Relaxed point defects in HoTa3O9 (P21/m)

Each is one defect in a periodic cell, named by the atoms that it adds and removes. Nearby atoms may have rearranged, and its site needn't be the most stable one. Unless it was free, the lattice is the bulk crystal's, which may come from another functional.

One interstitial Al atom (AlHo8O72Ta24, charge +2, atomic moments summing to 0.8 μB), loosely relaxed in r2SCAN:
105
Lattice="-0.3562 7.4311 8.2085 0.3562 7.4311 -8.2085 -10.4634 7.4311 0.0027" pbc="T T T"
O -8.45 14.412 -7.186
O -0.479 7.938 -6.414
O -5.691 10.667 -6.426
Ta -7.446 11.217 -5.755
Ta -2.261 7.405 -5.712
O -2.743 9.333 -5.65
Ta -2.207 11.283 -5.705
Ta -7.444 14.814 -5.696
O -6.743 13.011 -5.351
Ho -4.825 9.327 -4.657
Ho -10.125 16.748 -4.671
O -3.711 7.123 -4.357
O -8.913 11.475 -4.406
O -8.939 14.565 -4.36
O -3.684 11.51 -4.349
O -1.189 7.763 -3.824
O -6.398 10.819 -3.84
O -1.178 10.853 -3.84
O -6.418 15.211 -3.812
Ho -0.03 5.592 -3.626
Ho -5.248 13.037 -3.569
O -8.621 16.782 -2.901
O -8.594 9.32 -2.82
O -3.363 9.292 -2.846
O -2.087 5.572 -2.568
O -7.34 13.038 -2.572
Ta -2.675 7.492 -2.489
Ta -7.835 11.124 -2.524
Ta -2.642 11.092 -2.505
O -2.111 13.021 -2.53
Ta -7.919 14.966 -2.482
O -9.646 11.636 -1.851
O -4.393 6.937 -1.774
O -4.395 11.641 -1.799
O -4.425 14.381 -1.762
O -9.603 19.044 -1.773
O -9.633 14.378 -1.737
O -1.708 3.191 -1.036
O -6.912 10.738 -0.977
O -1.62 10.671 -1.01
O -6.886 18.136 -0.963
O -1.684 7.817 -0.937
O -6.878 7.864 -0.923
O -6.985 15.278 -0.921
Ta -0.021 3.53 -0.244
O -9.849 9.226 -0.203
O -4.678 9.278 -0.192
O -4.719 16.707 -0.19
Ta -5.191 11.131 -0.062
O -9.818 16.664 -0.143
Ta -5.159 3.71 0.026
Ta -5.2 7.398 0.039
Ta -0.048 7.473 -0.013
Ta -5.279 14.838 0.009
Ta -10.46 18.525 0.011
Ta -0.032 14.785 0.083
O -0.5 5.498 0.248
O -5.779 5.56 0.19
O -5.795 12.986 0.188
O -0.551 12.954 0.179
O -3.494 4.144 0.911
O -3.544 11.57 0.937
O -8.777 18.997 0.937
O -3.534 6.98 1.002
O -8.868 11.59 0.995
O -3.604 14.455 0.992
O -9.137 14.131 1.4
O -0.719 3.373 1.729
O -6.057 7.916 1.804
O -0.879 7.993 1.75
O -6.028 10.636 1.752
O -0.832 10.653 1.756
O -6.12 15.356 1.782
Al -10.229 12.571 1.931
Ta -7.703 11.173 2.44
Ta -2.555 7.348 2.533
Ta -2.578 11.203 2.46
O -8.392 16.713 2.536
O -8.38 9.32 2.575
O -3.134 9.271 2.572
Ta -7.798 14.828 2.598
O -1.401 5.62 2.782
O -7.062 13.008 2.835
O -1.873 13.015 2.822
O -9.438 11.762 3.532
Ho -5.19 9.257 3.567
Ho -10.447 16.727 3.597
O -4.068 11.474 3.815
O -4.038 7.085 3.865
O -9.304 14.586 3.955
O -6.844 10.839 4.325
O -1.547 10.834 4.349
O -1.549 7.77 4.427
O -6.785 15.196 4.377
Ho -5.626 13.031 4.64
Ho -0.368 5.65 4.883
O -3.756 9.292 5.355
O -7.691 13.018 5.643
Ta -3.059 11.112 5.656
Ta -3.038 7.514 5.773
Ta -8.198 11.116 5.784
Ta -8.253 14.967 5.796
O -4.774 11.641 6.399
O -9.945 14.378 6.532
O -2.02 7.84 7.277

One interstitial Al atom (AlHo8O72Ta24, charge +3), loosely relaxed in HSE06:
105
Lattice="-0.3562 7.4311 8.2085 0.3562 7.4311 -8.2085 -10.4634 7.4311 0.0027" pbc="T T T"
O -8.422 14.426 -7.218
O -0.492 7.898 -6.439
O -5.72 10.655 -6.431
Ta -2.205 7.358 -5.717
Ta -7.432 11.19 -5.724
Ta -2.243 11.195 -5.693
Ta -7.438 14.779 -5.721
O -2.77 9.273 -5.629
O -6.753 12.985 -5.293
Ho -4.831 9.27 -4.627
Ho -10.109 16.712 -4.646
O -3.694 11.46 -4.352
O -3.683 7.106 -4.349
O -8.893 11.463 -4.31
O -8.899 14.524 -4.332
O -1.179 7.735 -3.84
O -6.398 10.824 -3.796
O -1.182 10.82 -3.832
O -6.401 15.149 -3.816
Ho -0.012 5.576 -3.543
Ho -5.247 12.998 -3.504
O -8.63 16.75 -2.85
O -8.635 9.236 -2.846
O -3.353 9.281 -2.827
O -2.088 5.562 -2.572
O -2.09 12.99 -2.569
Ta -2.662 7.471 -2.501
Ta -7.911 10.962 -2.541
Ta -2.634 11.079 -2.47
Ta -7.897 15.012 -2.523
O -7.372 13.009 -2.242
O -4.379 6.933 -1.759
O -9.602 19.054 -1.757
O -4.37 11.631 -1.727
O -9.528 11.661 -1.678
O -9.58 14.368 -1.741
O -4.366 14.359 -1.735
O -1.622 3.303 -0.989
O -1.625 7.814 -0.988
O -6.88 7.854 -1.02
O -1.643 10.705 -0.968
O -6.883 15.27 -0.993
O -6.879 18.144 -0.992
O -6.942 10.852 -0.935
Al -7.754 12.868 -0.287
O -4.732 9.293 -0.192
O -4.696 16.711 -0.17
O -9.886 9.281 -0.124
O -9.876 16.695 -0.109
Ta -5.229 3.738 0
Ta -0.048 3.655 0.033
Ta -5.247 7.381 -0.001
Ta -0.033 7.439 -0.001
Ta -5.166 11.079 0.022
Ta -5.181 14.921 0.002
Ta -10.451 18.558 0.013
Ta -10.449 22.267 0.007
O -5.806 5.565 0.191
O -0.427 5.558 0.231
O -6.033 13.008 0.162
O -0.497 12.987 0.199
O -8.563 14.246 0.786
O -8.609 11.668 0.861
O -3.574 4.116 0.99
O -3.576 7.035 0.975
O -3.598 11.609 1.02
O -3.606 14.383 1.012
O -8.784 18.988 1.005
O -0.821 3.239 1.8
O -6.08 7.898 1.77
O -0.812 7.869 1.784
O -6.06 10.648 1.793
O -0.843 10.649 1.78
O -6.068 15.344 1.781
Ta -2.587 7.358 2.497
Ta -7.782 11.152 2.538
Ta -2.553 11.197 2.505
Ta -7.789 14.802 2.482
O -8.389 9.279 2.567
O -3.116 9.281 2.581
O -8.389 16.691 2.555
O -1.882 5.56 2.842
O -7.107 12.989 2.839
O -1.863 12.994 2.859
Ho -10.466 16.684 3.547
Ho -5.178 9.264 3.582
O -4.046 7.094 3.847
O -9.273 11.47 3.827
O -9.273 14.511 3.802
O -4.035 11.446 3.863
O -6.776 10.806 4.348
O -6.784 15.166 4.326
O -1.534 7.731 4.367
O -1.527 10.82 4.372
Ho -0.389 5.558 4.615
Ho -5.592 12.993 4.607
O -3.703 9.273 5.379
O -7.643 12.987 5.628
Ta -2.985 7.473 5.731
Ta -8.245 11.11 5.737
Ta -3.013 11.084 5.707
Ta -8.24 14.857 5.713
O -9.958 14.354 6.435
O -4.729 11.621 6.455
O -1.995 7.84 7.233

One interstitial Al atom (AlHo8O72Ta24, charge +1), loosely relaxed in HSE06:
105
Lattice="-0.3562 7.4311 8.2085 0.3562 7.4311 -8.2085 -10.4634 7.4311 0.0027" pbc="T T T"
Ta -4.868 11.161 -8.162
O -8.468 14.345 -7.189
O -0.496 7.931 -6.442
O -5.713 10.654 -6.423
Ta -2.232 7.378 -5.699
Ta -7.475 11.071 -5.716
Ta -2.222 11.196 -5.693
Ta -7.463 14.685 -5.682
O -2.788 9.289 -5.618
O -6.741 12.932 -5.331
Ho -10.027 16.72 -4.695
Ho -4.875 9.237 -4.618
O -3.69 11.469 -4.359
O -8.931 14.545 -4.35
O -3.669 7.127 -4.33
O -8.93 11.458 -4.336
O -1.155 7.756 -3.82
O -6.421 10.791 -3.81
O -1.179 10.82 -3.832
O -6.426 15.184 -3.85
Ho -0.043 5.588 -3.552
Ho -5.243 13.004 -3.566
O -8.556 16.739 -2.881
O -8.583 9.295 -2.798
O -3.345 9.29 -2.826
O -2.109 5.562 -2.557
O -2.097 13.009 -2.559
Ta -2.6 7.512 -2.453
Ta -7.911 11.131 -2.531
Ta -2.646 11.091 -2.496
O -7.299 13.005 -2.548
Ta -7.882 14.936 -2.468
O -9.631 11.642 -1.775
O -4.419 11.609 -1.79
O -4.371 7.011 -1.715
O -9.596 14.384 -1.75
O -4.374 14.376 -1.744
O -9.606 19.076 -1.748
O -1.596 3.216 -0.996
O -1.683 10.76 -0.965
O -6.88 15.307 -0.99
O -6.877 18.164 -0.977
O -1.625 7.816 -0.947
O -7.048 10.636 -0.899
O -7.087 8.063 -0.724
O -4.756 9.309 -0.175
O -9.931 16.749 -0.217
O -4.7 16.735 -0.166
O -9.608 9.266 -0.111
Ta -0.037 3.78 0.012
Ta -0.007 11.144 0.015
Ta -5.204 11.216 -0.008
Ta -0.019 14.823 0.024
O -5.783 5.594 0.129
Ta -5.195 7.447 0.051
O -5.81 13.015 0.123
Ta -10.364 14.908 0.056
Ta -5.268 14.912 0.092
O -0.472 5.558 0.233
O -0.55 13.023 0.181
Al -7.905 9.669 0.499
O -8.722 11.378 0.912
O -3.561 4.151 1.005
O -3.593 7.042 1.035
O -3.566 14.445 1
O -8.747 14.525 0.96
O -8.822 18.969 1.007
O -3.658 11.558 1.065
O -6.348 10.594 1.564
O -0.844 3.223 1.758
O -6.09 7.894 1.808
O -0.83 7.914 1.795
O -0.873 10.663 1.766
O -6.079 15.332 1.79
O -8.386 9.21 2.313
Ta -2.554 7.386 2.542
Ta -2.571 11.188 2.54
O -3.168 9.29 2.598
Ta -7.822 11.649 2.618
Ta -7.793 14.547 2.6
O -8.398 16.677 2.607
O -1.866 5.57 2.856
O -1.876 13.004 2.861
O -6.526 13.052 2.894
Ho -5.283 9.309 3.537
Ho -10.403 16.68 3.611
O -4.042 7.103 3.868
O -4.042 11.448 3.889
O -9.308 11.499 3.869
O -9.263 14.548 3.969
O -6.801 10.909 4.34
O -1.541 7.747 4.373
O -1.534 10.822 4.366
O -6.768 15.171 4.476
Ho -0.389 5.604 4.675
Ho -5.498 13.029 4.809
O -3.731 9.285 5.366
Ta -3.003 11.057 5.732
O -7.646 13.038 5.714
Ta -3.052 7.482 5.757
Ta -8.237 11.11 5.758
Ta -8.227 14.943 5.817
O -4.69 11.616 6.493
O -9.962 14.375 6.475
O -1.967 7.896 7.213

One interstitial Al atom (AlHo8O72Ta24, charge +2, atomic moments summing to 0.7 μB), loosely relaxed in HSE06:
105
Lattice="-0.3562 7.4311 8.2085 0.3562 7.4311 -8.2085 -10.4634 7.4311 0.0027" pbc="T T T"
O -8.431 14.423 -7.206
O -0.488 7.904 -6.441
O -5.717 10.645 -6.434
Ta -2.181 7.374 -5.732
Ta -7.438 11.179 -5.742
Ta -2.226 11.2 -5.681
Ta -7.439 14.781 -5.718
O -2.765 9.277 -5.629
O -6.763 12.98 -5.304
Ho -4.83 9.255 -4.655
Ho -10.086 16.713 -4.621
O -3.682 7.108 -4.351
O -8.89 11.419 -4.322
O -3.686 11.469 -4.35
O -8.901 14.535 -4.341
O -1.176 7.738 -3.844
O -6.372 10.801 -3.83
O -1.178 10.816 -3.822
O -6.395 15.154 -3.827
Ho 0.012 5.587 -3.555
Ho -5.275 13.001 -3.5
O -8.924 9.24 -2.868
O -3.354 9.286 -2.834
O -8.585 16.766 -2.844
O -2.067 5.568 -2.574
Ta -7.874 10.83 -2.593
O -2.08 12.996 -2.565
Ta -2.671 7.476 -2.51
Ta -2.641 11.09 -2.48
Ta -7.875 15.005 -2.509
O -7.32 13.017 -2.297
O -4.388 6.935 -1.765
O -9.597 14.39 -1.775
O -9.615 19.058 -1.754
O -4.376 11.63 -1.728
O -4.365 14.355 -1.735
O -9.341 11.723 -1.504
O -1.564 3.306 -1.025
O -6.908 7.827 -0.959
O -1.631 7.814 -1.003
O -1.658 10.705 -0.971
O -6.863 15.332 -1.008
O -6.869 18.18 -0.978
O -6.955 10.916 -0.868
Al -7.777 12.631 -0.401
O -4.72 9.287 -0.199
O -4.695 16.693 -0.157
O -9.883 9.278 -0.105
O -9.898 16.694 -0.101
Ta -5.281 7.348 0.002
Ta -0.026 7.422 -0.025
Ta -5.174 11.048 0.013
Ta -0.004 11.13 -0.001
Ta -5.208 14.869 0.009
Ta -5.201 18.55 0
Ta -0.028 3.655 0.059
O -5.775 5.544 0.216
O -0.465 5.555 0.228
O -6.076 13.034 0.154
O -0.508 12.987 0.196
O -8.595 14.228 0.764
O -3.55 4.105 0.996
O -3.584 7.032 0.98
O -3.62 11.635 1.025
O -8.639 11.652 0.952
O -3.608 14.39 1.013
O -8.796 18.986 0.996
O -0.805 3.24 1.826
O -6.076 7.898 1.775
O -0.833 7.861 1.76
O -6.048 10.646 1.81
O -0.869 10.664 1.761
O -6.077 15.34 1.775
Ta -7.818 14.778 2.428
Ta -2.593 7.354 2.49
Ta -2.573 11.219 2.5
O -8.39 16.682 2.532
O -8.373 9.281 2.585
O -3.113 9.291 2.584
Ta -7.759 11.153 2.575
O -7.095 13 2.85
O -1.875 5.565 2.854
O -1.852 13.001 2.862
Ho -10.506 16.689 3.478
Ho -5.171 9.262 3.59
O -9.264 11.478 3.848
O -9.271 14.518 3.77
O -4.053 7.103 3.85
O -4.033 11.46 3.871
O -6.786 15.191 4.313
O -1.541 7.734 4.362
O -6.753 10.833 4.379
O -1.52 10.838 4.36
Ho -0.359 5.592 4.636
Ho -5.615 13.02 4.627
O -3.694 9.283 5.381
O -7.671 13.041 5.631
Ta -2.989 7.476 5.731
Ta -2.995 11.097 5.701
Ta -8.225 15.012 5.681
Ta -8.235 11.167 5.754
O -9.957 14.369 6.439
O -4.704 11.618 6.468
O -1.999 7.843 7.233
Ta -10.779 14.825 8.169

One interstitial Cl atom (ClHo8O72Ta24, charge -1), loosely relaxed in r2SCAN:
105
Lattice="-0.3562 7.4311 8.2085 0.3562 7.4311 -8.2085 -10.4634 7.4311 0.0027" pbc="T T T"
O -8.508 14.51 -7.19
O -0.729 7.732 -6.813
O -5.724 10.648 -6.421
Ta -7.451 11.243 -5.755
Ta -2.173 7.4 -5.693
Ta -2.168 11.176 -5.706
O -2.793 9.287 -5.627
Ta -7.617 14.892 -5.601
O -6.786 13.03 -5.41
Cl -9.656 16.64 -5.268
Ho -4.864 9.291 -4.681
O -3.746 7.104 -4.351
O -8.93 11.439 -4.409
O -3.738 11.476 -4.363
O -8.777 14.231 -4.216
O -6.428 10.818 -3.875
O -1.248 7.674 -3.822
O -1.231 10.884 -3.839
O -6.341 15.088 -3.749
Ho -0.044 5.542 -3.58
Ho -5.282 13.011 -3.641
O -8.617 9.287 -2.863
O -3.373 9.289 -2.854
Ho -0.078 9.28 -2.686
O -8.327 16.711 -2.736
O -2.145 5.544 -2.57
O -2.129 13.03 -2.585
Ta -2.816 7.414 -2.502
Ta -7.857 11.071 -2.501
Ta -2.797 11.166 -2.521
O -7.204 12.943 -2.443
Ta -7.779 14.84 -2.419
O -9.596 11.689 -1.857
O -9.648 14.529 -1.859
O -9.642 18.9 -1.88
O -4.49 6.901 -1.8
O -4.473 11.674 -1.812
O -4.39 14.389 -1.785
O -1.579 7.939 -1.168
O -1.572 10.629 -1.182
O -1.632 3.244 -1.112
O -6.948 7.898 -0.959
O -6.928 10.664 -0.966
O -6.904 15.268 -0.86
O -6.901 18.168 -0.877
O -9.942 16.716 -0.384
O -9.876 9.28 -0.328
O -4.723 9.281 -0.174
O -4.634 16.714 -0.187
Ta -10.44 11.106 -0.107
Ta -5.186 3.711 0.009
O -0.537 5.595 -0.014
Ta -0.029 7.391 0.034
Ta -5.278 11.145 0.048
Ta -0.021 11.163 0.028
O -0.535 12.965 -0.035
Ta -5.182 14.847 0.011
O -5.786 5.549 0.132
Ta -5.313 7.419 0.072
O -5.785 13.015 0.118
O -3.516 7.012 0.874
O -3.486 11.562 0.857
O -8.814 14.426 0.926
O -8.813 19.011 0.917
O -8.843 11.493 1.004
O -3.628 4.185 1.067
O -3.656 14.37 1.1
O -1.031 3.391 1.448
O -0.848 7.941 1.719
O -0.843 10.636 1.719
O -6.035 7.71 1.794
O -5.975 10.884 1.791
O -6.079 15.377 1.784
Ta -2.615 7.371 2.442
Ta -2.611 11.21 2.443
Ta -7.809 14.815 2.448
O -3.172 9.291 2.497
O -8.403 16.725 2.505
Ta -7.897 11.198 2.573
O -7.472 9.323 2.739
O -1.848 5.593 2.817
O -7.099 13.014 2.799
O -1.84 12.983 2.824
Ho -5.324 9.292 3.46
Ho -10.43 16.722 3.564
O -4.058 7.081 3.764
O -4.046 11.501 3.768
O -9.285 14.561 3.795
O -9.13 11.727 3.941
O -1.553 7.775 4.304
O -1.548 10.801 4.315
O -6.788 15.207 4.34
O -6.667 10.933 4.463
Ho -0.388 5.586 4.609
Ho -5.629 13.005 4.589
O -3.807 9.288 5.273
Ta -3.051 7.516 5.647
Ta -3.052 11.06 5.654
O -7.585 13.059 5.743
Ta -8.217 14.931 5.702
Ta -8.13 11.145 5.764
O -9.963 14.314 6.335
O -4.747 11.612 6.427
O -1.982 7.905 7.077
Ta -10.799 14.869 8.093

One interstitial Cl atom (ClHo8O72Ta24, charge +1), loosely relaxed in r2SCAN:
105
Lattice="-0.3562 7.4311 8.2085 0.3562 7.4311 -8.2085 -10.4634 7.4311 0.0027" pbc="T T T"
Ta 0.356 7.423 -8.199
O -8.433 14.443 -7.218
O -5.712 10.628 -6.459
O -0.485 7.909 -6.421
Ta -2.216 7.369 -5.705
O -2.824 9.273 -5.656
Ta -7.432 11.225 -5.718
Ta -2.245 11.2 -5.739
Ta -7.448 14.817 -5.709
O -6.704 13.011 -5.366
Ho -10.066 16.733 -4.659
Ho -4.85 9.293 -4.616
O -3.702 7.098 -4.366
O -8.912 11.472 -4.361
O -3.699 11.462 -4.368
O -8.915 14.532 -4.367
O -6.394 10.831 -3.856
O -1.162 10.802 -3.853
O -1.181 7.755 -3.833
O -6.398 15.179 -3.819
Ho -0.011 5.571 -3.556
Ho -5.239 12.995 -3.556
O -3.372 9.282 -2.854
O -8.612 9.278 -2.839
O -8.592 16.705 -2.841
O -2.085 5.565 -2.561
O -7.309 12.988 -2.569
O -2.07 12.997 -2.576
Ta -2.668 7.483 -2.487
Ta -7.867 11.055 -2.501
Ta -2.606 11.078 -2.507
Ta -7.875 14.916 -2.473
O -4.398 6.908 -1.762
O -4.347 11.603 -1.77
O -9.608 14.37 -1.753
O -4.368 14.375 -1.762
O -9.617 19.065 -1.776
O -9.595 11.607 -1.745
O -6.74 10.544 -1.106
O -1.744 3.25 -0.962
O -1.724 7.889 -0.96
O -1.664 10.716 -0.971
O -6.856 15.259 -0.957
O -6.875 18.088 -0.995
O -6.875 7.863 -0.945
O -4.498 9.173 -0.198
O -9.919 9.284 -0.193
O -9.926 16.724 -0.215
O -4.563 16.764 -0.212
Ta -5.09 10.895 -0.06
Ta -5.257 3.747 -0.01
Ta -0.082 3.684 -0.026
Ta -5.247 7.338 0.022
Ta -0.058 7.444 -0.009
O -5.716 12.967 0.02
Ta -5.12 15.026 -0.026
Ta -10.454 18.572 0.007
O -0.575 5.574 0.113
O -5.865 5.546 0.186
O -0.543 13.001 0.182
Cl -7.336 12.713 0.308
O -3.599 4.167 0.968
O -3.585 6.918 0.99
O -3.554 11.569 0.957
O -3.579 14.385 0.99
O -8.781 18.999 0.974
O -8.962 14.556 1.132
O -9.07 11.546 1.189
O -6.023 10.619 1.73
O -6.076 15.304 1.725
O -0.925 3.16 1.752
O -6.048 7.909 1.766
O -0.897 7.949 1.767
O -0.832 10.654 1.783
Ta -2.592 7.356 2.484
Ta -7.739 11.234 2.494
Ta -2.57 11.194 2.485
Ta -7.807 14.838 2.541
O -8.32 9.302 2.576
O -3.161 9.281 2.555
O -8.342 16.735 2.614
O -1.852 5.56 2.843
O -1.863 12.994 2.857
O -7.092 13.025 3.001
Ho -5.206 9.269 3.581
Ho -10.444 16.713 3.569
O -4.054 7.095 3.847
O -4.051 11.469 3.832
O -9.255 11.461 3.865
O -9.28 14.537 3.881
O -6.765 10.809 4.349
O -1.528 7.755 4.368
O -1.536 10.806 4.379
O -6.768 15.221 4.402
Ho -0.353 5.565 4.622
Ho -5.592 13.007 4.669
O -3.733 9.278 5.356
Ta -2.979 7.484 5.713
Ta -8.252 11.086 5.716
Ta -3.028 11.085 5.702
O -7.659 13 5.696
Ta -8.241 14.91 5.757
O -4.765 11.639 6.432
O -9.976 14.365 6.449
O -2.031 7.855 7.246

One interstitial Cl atom (ClHo8O72Ta24, charge +3), loosely relaxed in r2SCAN:
105
Lattice="-0.3562 7.4311 8.2085 0.3562 7.4311 -8.2085 -10.4634 7.4311 0.0027" pbc="T T T"
O -8.444 14.421 -7.234
O -0.45 7.936 -6.457
O -5.663 10.649 -6.396
Ta -2.149 7.397 -5.802
Ta -2.149 11.181 -5.804
Ta -7.47 14.806 -5.719
O -2.785 9.289 -5.637
Ta -7.375 11.197 -5.649
O -6.723 13.017 -5.336
Ho -4.852 9.286 -4.662
Ho -10.064 16.719 -4.612
O -3.706 7.086 -4.377
O -8.906 11.472 -4.379
O -3.706 11.494 -4.38
O -8.925 14.545 -4.364
O -1.179 7.761 -3.853
O -1.177 10.815 -3.857
O -6.391 10.822 -3.819
O -6.407 15.199 -3.809
Ho 0.003 5.583 -3.578
Ho -5.304 13.081 -3.555
O -8.601 9.287 -2.848
O -3.327 9.288 -2.826
O -8.619 16.719 -2.829
Ta -2.777 7.393 -2.7
Ta -2.778 11.185 -2.707
O -7.347 13.015 -2.56
O -2.041 5.602 -2.506
Ta -7.895 11.089 -2.482
O -2.042 12.975 -2.509
Ta -7.877 14.933 -2.475
O -4.396 6.943 -1.77
O -4.393 11.629 -1.769
O -9.633 11.655 -1.792
O -9.643 14.403 -1.75
O -4.385 14.37 -1.771
O -9.638 19.038 -1.751
O -1.67 3.289 -0.961
O -1.684 8.015 -0.967
O -1.663 10.571 -0.979
O -6.896 15.293 -0.956
O -6.894 18.137 -0.961
O -6.95 7.818 -0.947
O -6.947 10.755 -0.949
O -9.916 9.288 -0.218
O -4.879 9.282 -0.201
Cl -2.305 9.305 -0.242
O -4.664 16.718 -0.172
O -9.969 16.72 -0.109
Ta -5.291 7.405 0.036
Ta -10.431 11.146 -0.044
Ta -5.29 11.164 0.035
Ta -5.218 14.871 0
Ta -5.22 18.566 -0.001
Ta -10.256 14.782 0.101
Ta -10.244 18.655 0.1
O -5.785 5.553 0.217
O -0.56 5.596 0.162
O -5.777 13.016 0.22
O -0.557 12.98 0.163
O -3.534 4.16 0.948
O -3.517 7.135 0.931
O -3.506 11.42 0.92
O -8.8 11.587 0.974
O -8.666 14.37 0.979
O -3.535 14.414 0.952
O -8.655 19.071 0.977
O -0.806 3.209 1.749
O -6.066 7.905 1.811
O -0.802 7.869 1.79
O -6.065 10.669 1.811
O -0.795 10.711 1.791
O -6.022 15.355 1.811
Ta -2.558 7.354 2.516
Ta -7.825 11.201 2.489
Ta -2.553 11.22 2.515
O -8.369 9.288 2.566
O -3.087 9.287 2.614
Ta -7.735 14.812 2.557
O -8.345 16.72 2.562
O -1.865 5.548 2.854
O -7.081 12.991 2.868
O -1.867 13.028 2.855
Ho -5.203 9.287 3.57
Ho -10.429 16.719 3.572
O -4.038 7.084 3.845
O -9.281 11.462 3.842
O -4.037 11.493 3.842
O -9.265 14.535 3.829
O -1.527 7.735 4.385
O -6.762 10.808 4.397
O -1.528 10.841 4.383
O -6.749 15.183 4.388
Ho -0.353 5.564 4.631
Ho -5.659 12.928 4.651
O -3.715 9.288 5.371
O -7.701 12.992 5.647
Ta -3.003 7.501 5.739
Ta -8.231 11.075 5.731
Ta -3.005 11.076 5.737
Ta -8.25 14.918 5.728
O -4.741 11.636 6.436
O -9.99 14.353 6.417
O -2.027 7.855 7.251
Ta -10.79 14.857 8.168

One interstitial Cl atom (ClHo8O72Ta24, charge +5), loosely relaxed in r2SCAN:
105
Lattice="-0.3562 7.4311 8.2085 0.3562 7.4311 -8.2085 -10.4634 7.4311 0.0027" pbc="T T T"
Ta 0.326 7.432 -8.152
O -8.43 14.439 -7.249
O -5.696 10.658 -6.458
O -0.508 7.927 -6.424
Ta -7.44 11.21 -5.751
Ta -7.441 14.799 -5.751
Ta -2.252 7.363 -5.748
O -2.764 9.296 -5.672
Ta -2.201 11.218 -5.715
O -6.736 13.005 -5.38
Ho -4.778 9.386 -4.629
Ho -10.105 16.728 -4.645
O -3.707 7.124 -4.359
O -8.915 11.446 -4.383
O -3.682 11.478 -4.367
O -8.916 14.564 -4.384
O -6.402 10.813 -3.861
O -6.402 15.196 -3.861
O -1.201 7.747 -3.849
O -1.181 10.826 -3.825
Ho -0.026 5.573 -3.589
Ho -5.256 13.005 -3.567
O -8.586 9.255 -2.855
O -8.586 16.754 -2.855
O -3.376 9.304 -2.833
O -2.099 5.574 -2.561
Ta -2.697 7.485 -2.552
O -7.336 13.005 -2.589
Ta -7.892 11.06 -2.55
Ta -2.635 11.103 -2.463
O -2.088 13.005 -2.544
Ta -7.89 14.947 -2.548
O -4.407 6.921 -1.769
O -9.616 11.6 -1.771
O -9.615 14.409 -1.771
O -4.401 11.643 -1.715
O -4.4 14.367 -1.715
O -9.648 19.077 -1.736
O -1.746 3.256 -0.965
O -1.745 7.89 -0.965
O -6.882 10.765 -0.992
O -6.879 15.247 -0.993
O -6.872 7.899 -0.943
O -1.669 10.7 -0.948
O -6.872 18.11 -0.943
O -4.544 9.219 -0.218
O -4.54 16.791 -0.218
Ta -0.159 3.641 -0.094
Ta -0.158 7.503 -0.095
O -9.873 9.318 -0.128
O -9.873 16.69 -0.127
Ta -5.226 3.807 0.021
Ta -5.228 7.341 0.023
Ta -5.164 10.891 -0.04
Ta -5.162 15.12 -0.04
Ta -0.029 11.143 0.057
Cl -7.915 13.002 0.135
O -5.88 5.573 0.199
O -0.33 5.573 0.205
O -0.54 13.004 0.224
O -6.443 13.003 0.368
O -8.495 11.794 0.896
O -8.493 14.216 0.892
O -3.566 4.184 0.985
O -3.566 6.965 0.984
O -3.686 11.642 1.001
O -3.685 14.368 1.001
O -8.787 19.002 0.96
O -0.794 3.271 1.767
O -6.053 7.92 1.752
O -0.794 7.876 1.767
O -6.061 10.624 1.755
O -0.865 10.651 1.785
O -6.061 15.387 1.754
Ta -2.558 7.361 2.493
O -8.393 9.326 2.522
O -3.12 9.283 2.537
Ta -2.609 11.216 2.459
O -8.393 16.683 2.521
Ta -7.651 11.11 2.771
O -1.89 13.005 2.831
Ta -7.651 14.9 2.769
O -1.84 5.574 2.851
O -7.072 13.004 2.914
Ho -5.133 9.192 3.58
Ho -10.461 16.712 3.563
O -4.039 7.101 3.841
O -4.063 11.455 3.85
O -9.257 11.492 3.857
O -9.257 14.517 3.856
O -1.537 7.753 4.383
O -6.725 10.781 4.412
O -1.557 10.831 4.359
O -6.725 15.227 4.411
Ho -0.382 5.574 4.625
Ho -5.577 13.006 4.699
O -3.732 9.274 5.375
Ta -2.99 7.475 5.745
Ta -3.052 11.093 5.656
O -7.661 13.004 5.677
Ta -8.305 11.113 5.843
Ta -8.305 14.895 5.842
O -4.763 11.658 6.439
O -10.004 14.362 6.472
O -2.026 7.878 7.261
